Relaxed point defects in K2GaCuLi2Se4 (Ibam)

Each is one defect in a periodic cell, named by the atoms that it adds and removes. Nearby atoms may have rearranged, and its site needn't be the most stable one. Unless it was free, the lattice is the bulk crystal's, which may come from another functional.

K in place of one Se atom (Cu6Ga6K13Li12Se23, charge -3), loosely relaxed in r2SCAN:
60
Lattice="0 11.6891 0 8.6879 5.8445 -6.8911 -8.6879 5.8445 -6.8911" pbc="T T T"
Se -0.554 15.352 -12.01
Se -1.17 10.339 -11.848
Se 1.559 18.956 -11.822
Ga -3.032 17.21 -10.842
Cu -0.11 17.282 -10.63
Li -2.869 20.497 -10.526
Li -2.675 14.556 -10.424
Cu -2.467 11.687 -10.341
Ga 2.805 17.546 -10.333
Li -0.002 20.359 -10.335
Li 2.745 8.911 -10.212
Ga 0.229 11.849 -10.203
Li 0.107 14.581 -9.857
Cu 2.6 11.661 -9.81
Li 3.083 14.752 -9.792
Se -1.472 18.733 -9.231
Se -4.251 10.39 -8.979
Se 4.224 18.916 -8.942
Se -4.382 16.023 -8.767
Se 4.361 13.03 -8.748
Se -1.449 13.105 -8.682
Se 1.559 16.224 -8.686
Se 1.212 10.035 -8.589
K -3.976 7.24 -7.396
K -7.152 10.52 -7.209
K -7.287 15.965 -7.199
K 7.133 7.166 -7.116
K -4.419 13.179 -7.032
K -1.528 16.12 -6.974
K 1.343 7.265 -6.786
K 4.18 10.203 -6.799
K 4.442 16.109 -6.753
K -1.53 10.428 -6.708
K 7.175 12.945 -6.679
K 1.31 13.005 -6.65
K -6.593 7.611 -5.444
Se -1.881 13.388 -5.124
Se 4.404 7.185 -4.871
Se -1.658 7.271 -4.943
Se 1.496 10.133 -4.889
Se 4.079 13.323 -4.936
Se 1.415 4.488 -4.773
Se -4.688 4.779 -4.778
Se -4.601 10.17 -4.827
Cu -0.189 5.848 -3.47
Ga -3.025 5.912 -3.451
Ga 2.955 5.859 -3.489
Li -0.052 8.751 -3.5
Li 2.984 8.849 -3.463
Ga 0.09 11.888 -3.463
Li -3.161 14.646 -3.546
Li -2.946 8.87 -3.439
Cu -2.609 11.829 -3.4
Li -0.168 14.574 -3.425
Li 2.836 2.898 -3.284
Cu 2.938 11.73 -3.307
Se 1.456 7.227 -2.129
Se -1.695 4.469 -2.032
Se -1.543 10.155 -1.951
Se 1.672 1.616 -1.527

K in place of one Se atom (Cu6Ga6K13Li12Se23, charge +2, atomic moments summing to 0.6 μB), relaxed in r2SCAN:
60
Lattice="0 11.6891 0 8.6879 5.8445 -6.8911 -8.6879 5.8445 -6.8911" pbc="T T T"
Se 1.536 18.983 -11.896
Se -1.076 10.605 -11.765
Se -1.366 15.999 -11.835
Cu 0.097 17.545 -10.463
Li -2.774 8.936 -10.43
Li -2.871 14.432 -10.379
Ga -2.748 17.477 -10.384
Ga 2.784 17.542 -10.398
Li 0.066 20.422 -10.412
Li 2.808 8.879 -10.318
Cu -2.803 11.693 -10.327
Ga 0.199 11.739 -9.996
Li -0.194 14.86 -9.953
Li 3.041 14.719 -9.893
Cu 2.743 11.587 -9.826
Se -1.38 18.936 -9.018
Se 4.162 18.91 -8.965
Se -4.356 10.303 -8.946
Se -4.154 16.114 -8.937
Se -1.402 13.08 -8.756
Se 4.389 13.065 -8.796
Se 1.481 16.191 -8.805
Se 1.332 10.085 -8.606
K -4.02 7.272 -7.259
K -7.197 15.817 -7.178
K 6.887 7.263 -7.107
K -7.347 10.551 -7.14
K -4.283 13.048 -6.908
K 7.25 13.068 -6.9
K 1.389 7.207 -6.804
K 4.278 10.244 -6.78
K -1.519 10.288 -6.802
K -1.399 16.092 -6.788
K 4.382 16.117 -6.82
K 1.473 13.079 -6.738
K -6.885 7.391 -5.584
Se 1.527 4.377 -4.861
Se -1.569 7.231 -4.931
Se 4.29 7.208 -4.923
Se -4.646 10.129 -4.916
Se -4.599 4.735 -4.842
Se 1.351 10.359 -4.79
Se -1.453 13.045 -4.806
Se 4.5 13.033 -4.847
Cu -0.027 5.818 -3.509
Ga 2.928 5.813 -3.502
Ga -2.968 5.907 -3.475
Li -0.041 8.651 -3.486
Li -2.934 8.847 -3.514
Li 2.937 8.87 -3.495
Li -3.026 14.546 -3.489
Li -0.044 3.014 -3.404
Cu -3.048 11.642 -3.45
Ga -0.069 11.671 -3.362
Cu 2.927 11.673 -3.376
Li 2.928 14.464 -3.402
Se -1.628 4.478 -2.072
Se 1.53 7.234 -2.12
Se -1.481 10.251 -2.006
Se 1.35 13.068 -1.884

Li in place of one Se atom (Cu6Ga6K12Li13Se23, charge +1), relaxed in r2SCAN:
60
Lattice="0 11.6891 0 8.6879 5.8445 -6.8911 -8.6879 5.8445 -6.8911" pbc="T T T"
Se -1.146 10.505 -11.832
Se -1.474 16.085 -11.848
Se 1.537 18.977 -11.826
Li 0.059 8.796 -10.356
Li -2.792 8.953 -10.443
Cu -2.769 11.721 -10.392
Li -2.872 14.469 -10.364
Ga 2.866 17.547 -10.395
Cu 0.017 17.554 -10.435
Li 2.841 8.944 -10.306
Cu 2.678 11.802 -10.274
Ga 0.292 11.926 -10.31
Li 2.876 14.54 -10.302
Ga -2.812 17.507 -10.348
Li -0.085 14.777 -10.21
Se -1.433 18.959 -8.979
Se -4.312 10.331 -8.926
Se -1.342 13.118 -8.857
Se 4.35 13.122 -8.917
Se -4.188 16.125 -8.891
Se 1.524 16.149 -8.926
Se 4.205 18.943 -8.942
Se 1.379 10.252 -8.743
K -4.079 7.329 -7.101
K -7.197 15.657 -7.128
K 6.886 7.27 -7.012
K -7.299 10.472 -6.981
K 1.396 7.235 -6.905
K 4.217 10.321 -6.866
K -1.423 10.354 -6.897
K -4.214 13.071 -6.925
K 7.191 13.09 -6.87
K -1.344 16.111 -6.882
K 4.346 16.099 -6.883
K 1.486 13.091 -6.825
Li -7.174 6.711 -5.755
Se -4.5 10.254 -4.967
Se -4.494 4.664 -4.923
Se -1.532 7.232 -4.925
Se 4.264 7.221 -4.92
Se 1.532 4.34 -4.796
Se 1.376 10.351 -4.755
Se 4.393 13.045 -4.777
Se -1.325 13.074 -4.721
Cu -0.044 5.805 -3.486
Ga 2.954 5.798 -3.483
Ga -2.97 5.911 -3.485
Li -0.03 8.631 -3.46
Li 2.937 8.849 -3.458
Li -2.939 8.88 -3.52
Cu -3.007 11.664 -3.461
Li -2.98 14.556 -3.473
Li 2.927 2.779 -3.264
Li -0.024 3.036 -3.272
Ga 0.007 11.666 -3.27
Cu 2.826 11.661 -3.242
Se 1.533 7.179 -2.081
Se -1.648 4.504 -2.022
Se -1.45 10.254 -1.985
Se 1.37 1.364 -1.594

Li in place of one Se atom (Cu6Ga6K12Li13Se23, charge +3), loosely relaxed in r2SCAN:
60
Lattice="0 11.6891 0 8.6879 5.8445 -6.8911 -8.6879 5.8445 -6.8911" pbc="T T T"
Se -0.993 10.494 -11.931
Se -1.407 16.206 -11.866
Se 1.559 19.101 -11.766
Li 1.549 10.179 -11.493
Li -2.896 14.618 -10.497
Li -2.834 8.958 -10.408
Ga -2.806 17.605 -10.385
Cu 0.034 17.637 -10.355
Ga 2.881 17.594 -10.343
Li -0.019 20.277 -10.271
Li 2.998 14.684 -10.157
Li -0.16 14.983 -10.165
Li 2.993 8.754 -10.141
Cu -3.042 11.932 -10.132
Ga -0.475 11.478 -9.905
Cu 3.19 11.499 -9.857
Se -4.178 16.182 -8.99
Se -4.367 10.337 -8.931
Se 1.505 16.198 -8.896
Se -1.502 18.998 -8.883
Se 1.32 10.386 -8.846
Se 4.417 13.194 -8.797
Se -1.413 13.27 -8.844
Se 4.265 18.904 -8.833
K -7.115 16.03 -7.59
K -4.34 7.3 -7.08
K 7.122 7.339 -7.084
K -7.298 10.448 -7.043
K 7.333 13.13 -6.971
K -4.341 13.145 -6.876
K 4.403 16.145 -6.884
K 1.387 7.252 -6.828
K 1.519 13.188 -6.758
K -1.429 16.209 -6.808
K -1.602 10.27 -6.658
K 4.364 10.325 -6.744
Se 1.534 4.473 -4.923
Se -4.531 4.565 -4.87
Se 4.332 7.233 -4.943
Se -1.62 7.254 -4.931
Se -4.552 10.295 -4.932
Se 1.369 10.37 -4.887
Se -1.436 13.119 -4.889
Se 4.506 13.148 -4.908
Li -0.018 3.083 -3.476
Cu -0.023 5.871 -3.524
Ga 2.898 5.855 -3.509
Li -0.031 8.676 -3.524
Li -2.92 8.925 -3.502
Li 2.939 8.891 -3.543
Cu -2.988 11.708 -3.491
Ga -0.029 11.756 -3.461
Cu 2.937 11.764 -3.494
Li 2.919 14.54 -3.481
Ga -2.943 5.942 -3.439
Li -2.938 14.531 -3.441
Se -1.595 4.516 -2.077
Se 1.533 7.253 -2.108
Se -1.416 10.33 -2.063
Se 1.371 13.153 -2.004

Li in place of one Se atom (Cu6Ga6K12Li13Se23, charge -1), loosely relaxed in r2SCAN:
60
Lattice="0 11.6891 0 8.6879 5.8445 -6.8911 -8.6879 5.8445 -6.8911" pbc="T T T"
Li 1.719 12.79 -12.38
Se -1.223 10.351 -11.848
Se -1.51 16.115 -11.814
Se 1.549 19.013 -11.786
Li -2.858 8.923 -10.421
Ga 0.201 11.904 -10.361
Ga -2.899 17.505 -10.374
Cu 0.067 17.555 -10.413
Ga 2.909 17.574 -10.366
Li 2.807 8.957 -10.258
Cu -2.602 11.691 -10.346
Li -2.925 14.464 -10.343
Li 0.003 20.44 -10.344
Li 2.916 14.599 -10.243
Li -0.08 14.754 -10.221
Cu 2.604 11.788 -10.14
Se -4.368 16.147 -9.014
Se -1.49 18.893 -8.977
Se 4.275 18.942 -8.963
Se -4.268 10.33 -8.892
Se 4.293 13.111 -8.868
Se 1.522 16.157 -8.904
Se 1.262 10.234 -8.758
Se -1.375 13.165 -8.825
Se -7.266 7.609 -7.744
K -7.216 15.929 -7.214
K -4.099 7.38 -7.056
K 7.006 7.22 -6.956
K 1.409 7.151 -6.892
K 4.188 10.208 -6.918
K -7.255 10.62 -6.855
K -4.27 13.114 -6.926
K 7.221 13.121 -6.912
K -1.414 16.095 -6.866
K 4.428 16.083 -6.907
K -1.477 10.397 -6.821
K 1.418 13.011 -6.746
Se 1.371 9.937 -5.166
Se -1.491 13.278 -4.995
Se -4.614 4.732 -4.903
Se 4.33 7.091 -4.894
Se -1.577 7.199 -4.884
Se -4.456 10.285 -4.875
Se 4.32 13.062 -4.799
Se 1.523 4.269 -4.699
Cu 2.765 11.393 -3.816
Li 2.872 8.73 -3.617
Li -3.018 14.583 -3.572
Ga -3.038 5.914 -3.472
Li -0.009 8.666 -3.518
Cu -2.469 11.761 -3.457
Ga 2.955 5.739 -3.432
Cu -0.038 5.776 -3.449
Li -2.9 8.917 -3.429
Ga 0.363 11.848 -3.366
Li -0.098 2.922 -3.217
Li 2.767 2.582 -2.977
Se 1.535 7.193 -2.075
Se -1.713 4.513 -2.037
Se -1.352 10.236 -2.005

Li in place of one Se atom (Cu6Ga6K12Li13Se23, charge -3), relaxed in r2SCAN:
60
Lattice="0 11.6891 0 8.6879 5.8445 -6.8911 -8.6879 5.8445 -6.8911" pbc="T T T"
Li 1.057 13.572 -12.385
Se -1.249 10.277 -11.853
Se -0.6 15.404 -11.944
Se 1.536 18.962 -11.748
Ga -2.947 17.289 -10.865
Cu -0.151 17.317 -10.483
Cu -2.575 11.66 -10.366
Ga 0.196 11.812 -10.392
Cu 2.555 11.885 -10.375
Li -2.687 14.533 -10.437
Li -2.932 20.473 -10.444
Li 2.812 8.948 -10.281
Li 2.94 14.648 -10.279
Ga 2.898 17.569 -10.328
Li -0.026 20.36 -10.281
Li 0.137 14.595 -9.858
Se -1.513 18.787 -9.075
Se -4.273 10.354 -8.909
Se 4.262 13.092 -8.943
Se -4.419 16.045 -8.908
Se 4.271 18.968 -8.949
Se 1.305 10.213 -8.785
Se -1.373 13.052 -8.765
Se 1.651 16.175 -8.754
Se -7.271 7.635 -7.901
K -4.176 7.212 -7.151
K 6.951 7.167 -7.067
K -7.205 16.086 -7.058
K -7.027 10.641 -6.994
K -4.283 13.213 -6.961
K -1.51 16.148 -6.961
K 1.35 7.206 -6.916
K 4.168 10.274 -6.923
K -1.457 10.347 -6.804
K 4.421 16.05 -6.838
K 1.369 13.012 -6.742
K 7.234 12.994 -6.736
Se 1.461 9.959 -5.12
Se -1.536 13.342 -5.01
Se -4.524 4.653 -4.884
Se 4.372 7.116 -4.872
Se -1.621 7.261 -4.916
Se -4.425 10.328 -4.865
Se 4.012 13.358 -4.921
Se 1.4 4.425 -4.678
Cu 3.012 11.435 -3.768
Li -3.03 14.608 -3.554
Ga -3.015 5.905 -3.472
Li 0.001 8.712 -3.527
Li 2.931 8.761 -3.527
Cu -2.433 11.76 -3.486
Ga 2.934 5.798 -3.435
Cu -0.164 5.852 -3.412
Li -2.908 8.921 -3.408
Ga 0.444 11.883 -3.388
Li -0.111 2.946 -3.177
Li 2.726 2.705 -3.054
Se 1.485 7.234 -2.076
Se -1.73 4.524 -1.966
Se -1.356 10.234 -1.999

Li in place of one Se atom (Cu6Ga6K12Li13Se23, charge +2, atomic moments summing to 0.6 μB), relaxed in r2SCAN:
60
Lattice="0 11.6891 0 8.6879 5.8445 -6.8911 -8.6879 5.8445 -6.8911" pbc="T T T"
Se -1.438 16.179 -11.852
Se -0.991 10.537 -11.737
Se 1.529 19.112 -11.697
Li 1.517 10.038 -11.472
Li -2.817 8.955 -10.389
Li -2.87 14.535 -10.41
Ga -2.829 17.575 -10.376
Cu -2.737 11.755 -10.318
Li 2.875 14.616 -10.276
Cu -0.049 17.646 -10.34
Ga 2.908 17.597 -10.349
Li -0.144 14.946 -10.158
Li -0.053 8.681 -10.109
Ga 0.277 11.956 -10.126
Li 2.991 8.801 -9.988
Cu 2.779 11.705 -9.949
Se -4.337 10.381 -8.969
Se -4.214 16.164 -8.975
Se -1.325 13.192 -8.851
Se 4.352 13.177 -8.885
Se 1.516 16.224 -8.921
Se 4.32 18.866 -8.829
Se -1.555 18.962 -8.845
Se 1.383 10.221 -8.658
K -7.179 16.043 -7.555
K -4.372 7.295 -7.041
K 7.134 7.278 -6.989
K -7.314 10.464 -7.047
K -1.55 10.34 -6.862
K -4.335 13.147 -6.92
K 7.308 13.154 -6.937
K 4.394 16.125 -6.88
K -1.425 16.159 -6.851
K 1.401 7.234 -6.822
K 4.326 10.319 -6.79
K 1.504 13.177 -6.767
Se -4.563 10.303 -4.984
Se 1.529 4.473 -4.909
Se -1.627 7.236 -4.947
Se 4.349 7.223 -4.928
Se 1.349 10.379 -4.866
Se -1.446 13.132 -4.906
Se 4.497 13.139 -4.899
Se -4.573 4.585 -4.792
Li -2.962 8.922 -3.556
Li 2.936 8.887 -3.553
Li -0.037 3.093 -3.472
Ga -2.982 5.931 -3.454
Cu -0.04 5.871 -3.525
Ga 2.934 5.869 -3.513
Li -0.058 8.67 -3.537
Cu -2.991 11.699 -3.541
Ga -0.068 11.752 -3.465
Cu 2.92 11.758 -3.482
Li 2.925 14.554 -3.459
Li -2.951 14.531 -3.439
Se -1.614 4.527 -2.066
Se 1.52 7.259 -2.114
Se -1.45 10.307 -2.082
Se 1.342 13.152 -2.007

Li in place of one Se atom (Cu6Ga6K12Li13Se23, charge -2, atomic moments summing to 0.5 μB), loosely relaxed in r2SCAN:
60
Lattice="0 11.6891 0 8.6879 5.8445 -6.8911 -8.6879 5.8445 -6.8911" pbc="T T T"
Li 1.431 13.225 -12.409
Se -1.448 10.107 -11.91
Se -1.515 16.095 -11.774
Se 1.535 18.996 -11.738
Ga 0.094 11.977 -10.625
Li -2.935 8.83 -10.377
Cu 2.634 11.932 -10.428
Ga -2.928 17.478 -10.352
Cu 0.029 17.535 -10.367
Li 2.83 8.984 -10.286
Cu -2.499 11.621 -10.313
Li -2.938 14.441 -10.296
Li 2.982 14.573 -10.315
Ga 2.933 17.584 -10.34
Li -0.058 20.439 -10.338
Li -0.093 14.716 -10.169
Se 1.268 10.399 -8.984
Se -4.432 16.139 -9.025
Se 4.369 13.138 -8.86
Se 1.556 16.132 -8.916
Se -1.532 18.855 -8.912
Se 4.274 18.963 -8.918
Se -4.291 10.294 -8.846
Se -1.436 13.179 -8.752
Se -7.409 7.701 -7.868
K 4.191 10.232 -6.986
K -7.225 16.027 -7.046
K 1.428 7.076 -6.899
K 6.954 7.117 -6.896
K -4.226 7.327 -6.938
K -1.422 10.383 -6.87
K -7.222 10.679 -6.86
K -4.221 13.149 -6.871
K 7.219 13.129 -6.899
K 4.414 16.018 -6.888
K 1.425 12.978 -6.815
K -1.429 16.071 -6.81
Se 1.426 9.85 -5.314
Se -4.425 4.579 -4.906
Se 4.361 7.051 -4.863
Se -1.563 7.203 -4.875
Se -4.364 10.369 -4.853
Se -1.345 13.262 -4.87
Se 4.296 13.01 -4.807
Se 1.522 4.283 -4.675
Cu 2.703 11.358 -3.878
Li 2.879 8.72 -3.675
Li 0.045 8.701 -3.572
Cu -2.505 11.72 -3.477
Li -2.947 14.564 -3.514
Ga 2.975 5.733 -3.402
Cu -0.041 5.807 -3.413
Ga -3.008 5.901 -3.447
Li -2.85 8.917 -3.403
Ga 0.431 11.863 -3.304
Li -0.042 2.976 -3.085
Li 2.765 14.245 -3.025
Se 1.561 7.23 -2.073
Se -1.676 4.535 -1.973
Se -1.273 10.259 -2.027

Li in place of one Se atom (Cu6Ga6K12Li13Se23, charge -4, atomic moments summing to 0.5 μB), loosely relaxed in r2SCAN:
60
Lattice="0 11.6891 0 8.6879 5.8445 -6.8911 -8.6879 5.8445 -6.8911" pbc="T T T"
Li 1.105 13.632 -12.356
Se -0.643 15.462 -11.924
Se -1.464 21.701 -11.929
Se 1.546 18.96 -11.711
Ga -2.965 17.295 -10.82
Ga 0.114 11.868 -10.669
Cu 2.539 12.028 -10.494
Cu -2.479 11.589 -10.375
Li -2.706 14.53 -10.402
Cu -0.197 17.325 -10.417
Li -2.997 20.378 -10.421
Li 2.824 8.984 -10.292
Li 3.004 14.624 -10.306
Ga 2.937 17.592 -10.302
Li -0.072 20.374 -10.289
Li 0.193 14.549 -9.894
Se -1.515 18.805 -8.977
Se -4.286 10.323 -8.892
Se 1.297 10.337 -8.94
Se 4.379 13.153 -8.869
Se -4.489 16.059 -8.903
Se 4.29 19.007 -8.918
Se -1.418 13.086 -8.759
Se 1.676 16.177 -8.769
Se -7.358 7.676 -7.933
K -4.258 7.221 -7.077
K 1.361 7.192 -6.97
K -7.245 16.119 -6.969
K -1.526 16.137 -6.957
K 6.967 7.091 -6.95
K -1.416 10.326 -6.883
K 4.163 10.293 -6.949
K -7.012 10.657 -6.938
K -4.251 13.22 -6.943
K 1.366 12.979 -6.816
K 4.4 16.002 -6.818
K 7.218 12.954 -6.727
Se 1.466 9.881 -5.213
Se -1.442 13.364 -4.974
Se -4.463 4.641 -4.879
Se -1.618 7.263 -4.905
Se 3.946 13.304 -4.91
Se 4.388 7.09 -4.842
Se -4.336 10.404 -4.836
Se 1.4 4.435 -4.668
Cu 2.917 11.409 -3.783
Li 0.029 8.71 -3.56
Li 2.917 8.749 -3.553
Cu -2.4 11.741 -3.543
Li -2.99 14.608 -3.54
Ga 2.943 5.788 -3.414
Ga -3.016 5.927 -3.44
Cu -0.176 5.859 -3.397
Li -2.856 8.936 -3.381
Ga 0.489 11.88 -3.358
Li 2.699 2.689 -3.054
Li -0.097 2.973 -3.126
Se 1.49 7.232 -2.061
Se -1.725 4.524 -1.952
Se -1.279 10.272 -2.03

Cu in place of one Se atom (Cu7Ga6K12Li12Se23, charge -1), relaxed in r2SCAN:
60
Lattice="0 11.6891 0 8.6879 5.8445 -6.8911 -8.6879 5.8445 -6.8911" pbc="T T T"
Cu 1.477 13.173 -12.008
Se -1.34 10.234 -11.841
Se -1.556 16.134 -11.797
Se 1.549 18.95 -11.764
Li 2.92 14.59 -10.543
Li -2.888 8.873 -10.41
Ga 0.235 11.743 -10.365
Li 0.013 14.695 -10.391
Cu -0.007 17.529 -10.372
Ga 2.959 17.553 -10.374
Cu -2.607 11.688 -10.343
Cu 2.653 11.7 -10.319
Li -2.898 14.494 -10.299
Ga -2.939 17.51 -10.347
Li 0.008 20.385 -10.285
Li 2.864 8.876 -10.219
Se 4.295 13.11 -8.999
Se 1.572 16.124 -8.98
Se -4.352 10.329 -8.933
Se -4.339 16.146 -8.909
Se -1.553 18.891 -8.925
Se 4.342 18.896 -8.911
Se -1.358 13.161 -8.845
Se 1.362 10.07 -8.639
K -4.356 7.326 -6.964
K 1.484 13.051 -6.956
K 1.413 7.169 -6.91
K 7.147 7.237 -6.871
K -7.244 10.341 -6.896
K -1.47 10.348 -6.935
K 4.233 10.258 -6.892
K -4.272 13.133 -6.938
K 7.251 13.098 -6.863
K -7.215 16.055 -6.891
K -1.415 16.113 -6.93
K 4.425 16.099 -6.885
Se 1.535 4.412 -4.851
Se -4.423 4.535 -4.858
Se -1.543 7.216 -4.914
Se 4.303 7.208 -4.879
Se 1.32 10.271 -4.927
Se -4.303 10.399 -4.937
Se 4.325 13.045 -4.855
Se -1.322 13.174 -4.922
Cu -0.002 5.836 -3.458
Ga 2.93 5.834 -3.454
Ga -2.956 5.876 -3.472
Li -0.01 8.651 -3.473
Li -2.894 8.901 -3.481
Li 2.878 8.868 -3.503
Cu -2.72 11.721 -3.474
Li -2.922 14.532 -3.492
Li -0.013 3.03 -3.374
Ga 0.024 11.719 -3.427
Cu 2.697 11.684 -3.398
Li 2.873 14.481 -3.336
Se -1.595 4.498 -2.017
Se 1.531 7.232 -2.028
Se -1.358 10.245 -1.998
Se 1.305 13.091 -1.808

Cu in place of one Se atom (Cu7Ga6K12Li12Se23, charge -3), loosely relaxed in r2SCAN:
60
Lattice="0 11.6891 0 8.6879 5.8445 -6.8911 -8.6879 5.8445 -6.8911" pbc="T T T"
Cu 1.015 13.412 -12.14
Se -0.627 15.34 -11.925
Se -1.305 10.254 -11.823
Se 1.514 18.951 -11.734
Ga -2.852 17.309 -10.877
Cu 2.516 11.978 -10.613
Ga 0.14 11.824 -10.466
Li 2.857 14.641 -10.543
Cu -0.164 17.283 -10.451
Li -2.711 14.496 -10.42
Li -2.95 20.452 -10.398
Li 2.83 8.97 -10.31
Cu -2.684 11.629 -10.343
Ga 2.922 17.59 -10.328
Li -0.024 20.366 -10.256
Li 0.174 14.541 -9.867
Se 4.213 13.132 -9.076
Se -4.359 16.047 -8.956
Se -1.489 18.801 -9.016
Se -4.325 10.315 -8.876
Se 1.337 10.293 -8.857
Se 4.274 18.999 -8.94
Se -1.379 13.016 -8.786
Se 1.673 16.168 -8.793
Se -7.252 7.525 -7.632
K -4.168 7.192 -7.069
K 6.946 7.135 -7.027
K -4.27 13.207 -6.957
K -7.181 16.06 -6.975
K -1.485 16.135 -6.962
K 1.363 7.237 -6.905
K 4.157 10.345 -6.945
K -7.055 10.605 -6.95
K 4.421 16.042 -6.867
K -1.429 10.336 -6.831
K 1.396 13.051 -6.77
K 7.246 13.06 -6.779
Se 1.437 10.063 -5.088
Se -1.471 13.316 -5.007
Se -4.45 4.603 -4.927
Se 4.321 7.104 -4.874
Se -1.589 7.275 -4.913
Se -4.359 10.427 -4.888
Se 4.032 13.368 -4.933
Se 1.394 4.4 -4.656
Cu 3.074 11.458 -3.766
Li -3.004 14.595 -3.566
Ga -3.01 5.91 -3.494
Li 0.006 8.73 -3.517
Li 2.917 8.777 -3.527
Cu -2.494 11.757 -3.508
Ga 2.914 5.78 -3.412
Cu -0.164 5.862 -3.405
Li -2.908 8.954 -3.428
Ga 0.473 11.935 -3.328
Li -0.165 2.97 -3.228
Li 2.689 2.62 -3.015
Se 1.488 7.238 -2.057
Se -1.734 4.54 -1.956
Se -1.318 10.275 -2.015

Cu in place of one Se atom (Cu7Ga6K12Li12Se23, charge -2, atomic moments summing to 0.5 μB), relaxed in r2SCAN:
60
Lattice="0 11.6891 0 8.6879 5.8445 -6.8911 -8.6879 5.8445 -6.8911" pbc="T T T"
Cu 1.39 13.149 -12.259
Se -1.454 10.116 -11.898
Se -1.561 16.145 -11.818
Se 1.536 18.983 -11.728
Ga 0.076 11.935 -10.666
Cu 2.653 11.914 -10.551
Li 2.936 14.525 -10.496
Li -2.945 8.851 -10.354
Li -0.031 14.683 -10.381
Ga -2.932 17.513 -10.357
Cu -0.029 17.54 -10.366
Li 2.851 8.969 -10.293
Cu -2.559 11.644 -10.333
Li -2.938 14.479 -10.336
Ga 2.951 17.575 -10.344
Li -0.056 20.429 -10.332
Se 1.286 10.42 -9.022
Se 1.548 16.114 -8.986
Se -4.424 16.16 -9.025
Se 4.36 13.132 -8.948
Se -1.544 18.878 -8.894
Se 4.274 18.954 -8.907
Se -4.302 10.311 -8.832
Se -1.393 13.204 -8.846
Se -7.374 7.626 -7.686
K 4.188 10.274 -6.995
K -7.213 16.039 -6.979
K 1.423 7.105 -6.9
K 6.963 7.126 -6.878
K -1.416 10.414 -6.919
K 1.443 13.028 -6.879
K 7.225 13.144 -6.934
K -4.209 13.162 -6.901
K 4.405 16.027 -6.925
K -1.413 16.063 -6.861
K -4.242 7.322 -6.839
K -7.226 10.615 -6.821
Se 1.402 9.944 -5.287
Se -4.356 4.518 -4.912
Se 4.324 7.069 -4.873
Se -1.526 7.189 -4.883
Se -4.321 10.406 -4.875
Se -1.329 13.235 -4.907
Se 4.295 13.055 -4.805
Se 1.531 4.265 -4.662
Cu 2.721 11.417 -3.833
Li 2.868 8.757 -3.66
Li 0.045 8.698 -3.569
Ga -2.966 5.868 -3.459
Cu -2.53 11.687 -3.522
Li -2.925 14.526 -3.51
Ga 2.963 5.739 -3.395
Cu -0.029 5.795 -3.411
Li -2.841 8.916 -3.426
Ga 0.419 11.864 -3.326
Li -0.051 2.942 -3.13
Li 2.768 2.532 -2.968
Se 1.556 7.236 -2.063
Se -1.649 4.508 -1.966
Se -1.252 10.272 -2.044

Cu in place of one Se atom (Cu7Ga6K12Li12Se23, charge -4, atomic moments summing to 0.5 μB), loosely relaxed in r2SCAN:
60
Lattice="0 11.6891 0 8.6879 5.8445 -6.8911 -8.6879 5.8445 -6.8911" pbc="T T T"
Cu 1.076 13.518 -12.183
Se -0.648 15.412 -11.929
Se -1.479 21.707 -11.912
Se 1.54 18.957 -11.71
Ga -2.917 17.296 -10.841
Ga 0.047 11.877 -10.721
Cu 2.487 12.065 -10.695
Li 2.936 14.635 -10.523
Cu -2.523 11.582 -10.355
Li -2.712 14.525 -10.401
Cu -0.212 17.28 -10.4
Li -2.999 20.366 -10.396
Li 2.833 8.998 -10.315
Ga 2.955 17.614 -10.3
Li -0.067 20.372 -10.282
Li 0.234 14.509 -9.921
Se 1.307 10.401 -9.009
Se 4.314 13.184 -8.983
Se -1.505 18.806 -8.962
Se -4.301 10.295 -8.87
Se -4.459 16.08 -8.938
Se 4.276 19.038 -8.9
Se -1.42 13.083 -8.766
Se 1.684 16.177 -8.801
Se -7.386 7.602 -7.778
K -4.285 7.231 -6.998
K 4.137 10.349 -6.981
K -1.516 16.136 -6.965
K 6.937 7.071 -6.925
K 1.372 7.193 -6.943
K -1.396 10.327 -6.905
K -6.995 10.612 -6.889
K -4.241 13.234 -6.941
K -7.218 16.127 -6.909
K 1.375 13.004 -6.818
K 7.234 12.993 -6.766
K 4.384 15.991 -6.832
Se 1.455 9.932 -5.212
Se -4.41 4.606 -4.909
Se -1.593 7.268 -4.906
Se 3.975 13.299 -4.921
Se -1.389 13.365 -4.948
Se 4.359 7.073 -4.831
Se -4.277 10.48 -4.847
Se 1.398 4.405 -4.63
Cu 2.914 11.429 -3.778
Li 0.041 8.718 -3.558
Li 2.911 8.759 -3.556
Cu -2.379 11.72 -3.565
Ga -3.014 5.931 -3.456
Li -2.973 14.601 -3.531
Ga 2.934 5.768 -3.388
Cu -0.175 5.863 -3.384
Li -2.856 8.957 -3.395
Ga 0.513 11.916 -3.283
Li -0.117 2.987 -3.096
Li 2.682 2.611 -3.021
Se 1.496 7.227 -2.044
Se -1.248 10.28 -2.026
Se -1.736 4.547 -1.933
